Relaxed surfaces of ZnTe (P42/mnm)

Miller indices refer to the conventional cell with roughly a = 7.5 Å, c = 4.3 Å. A slab's termination, or an adsorbate's site, needn't be the most stable one. Unless it was free, the lattice is the bulk crystal's, which may come from another functional.

A (100) slab (8 Te and 8 Zn atoms), relaxed in r2SCAN+rVV10:
16
Lattice="4.3313 0 0 0 7.3918 0 0 0 26.5057" pbc="T T F"
Te 2.166 2.083 7.037
Zn 2.166 4.483 7.839
Te 0 5.885 8.154
Zn 0 1.318 8.278
Zn 0 6.139 10.819
Te 0 1.401 10.94
Te 2.166 5.098 11.866
Zn 2.166 2.428 11.977
Zn 2.166 4.964 14.529
Te 2.166 2.294 14.64
Te 0 5.991 15.566
Zn 0 1.253 15.687
Zn 0 6.074 18.228
Te 0 1.507 18.351
Zn 2.166 2.908 18.667
Te 2.166 5.309 19.469

A (100) slab with CO added as an adsorbate (1 C, 1 O, 16 Te and 16 Zn atoms), relaxed in r2SCAN+rVV10 with the first 16 atoms held:
34
Lattice="4.3313 7.3918 0 -4.3313 7.3918 0 0 0 26.5057" pbc="T T F"
Te -2.166 9.475 5.787
Te 2.166 9.475 5.787
Zn -2.166 4.483 6.589
Zn 2.166 4.483 6.589
Te 0 5.885 6.904
Te 0 13.277 6.904
Zn 0 1.318 7.028
Zn 0 8.71 7.028
Zn 0 6.139 9.569
Zn 0 13.531 9.569
Te 0 1.401 9.69
Te 0 8.793 9.69
Te -2.166 5.098 10.616
Te 2.166 5.098 10.616
Zn -2.166 9.819 10.727
Zn 2.166 9.819 10.727
Zn -2.166 4.932 13.291
Zn 2.165 4.94 13.289
Te 2.165 9.645 13.372
Te -2.167 9.657 13.366
Zn 0.008 1.206 14.393
Te -0.001 5.942 14.368
Zn -0.01 8.598 14.392
Te -0.001 13.333 14.367
Te -0.013 1.511 17.047
Zn 0.015 6.086 17.037
Te 0.008 8.906 17.046
Zn -0.018 13.477 17.037
Zn 2.164 10.297 17.443
Zn -2.169 10.188 17.784
Te -2.167 5.306 18.271
Te 2.164 5.316 18.306
C -2.168 9.468 19.859
O -2.169 9.224 20.958

A (100) slab (16 Te and 16 Zn atoms), relaxed in r2SCAN+rVV10 with the first 16 atoms held:
32
Lattice="4.3313 7.3918 0 -4.3313 7.3918 0 0 0 26.5057" pbc="T T F"
Te -2.166 9.475 5.787
Te 2.166 9.475 5.787
Zn -2.166 4.483 6.589
Zn 2.166 4.483 6.589
Te 0 5.885 6.904
Te 0 13.277 6.904
Zn 0 1.318 7.028
Zn 0 8.71 7.028
Zn 0 6.139 9.569
Zn 0 13.531 9.569
Te 0 1.401 9.69
Te 0 8.793 9.69
Te -2.166 5.098 10.616
Te 2.166 5.098 10.616
Zn -2.166 9.819 10.727
Zn 2.166 9.819 10.727
Zn -2.165 4.945 13.287
Zn 2.167 4.943 13.286
Te -2.165 9.656 13.374
Te 2.167 9.658 13.375
Zn 0.001 1.214 14.412
Te 0.002 5.951 14.358
Zn 0.001 8.606 14.412
Te 0 13.343 14.358
Zn 0 6.09 17.025
Zn 0.002 13.482 17.026
Te 0.002 1.532 17.069
Te 0 8.924 17.069
Zn -2.165 10.324 17.422
Zn 2.166 10.32 17.417
Te -2.164 5.315 18.271
Te 2.167 5.319 18.272
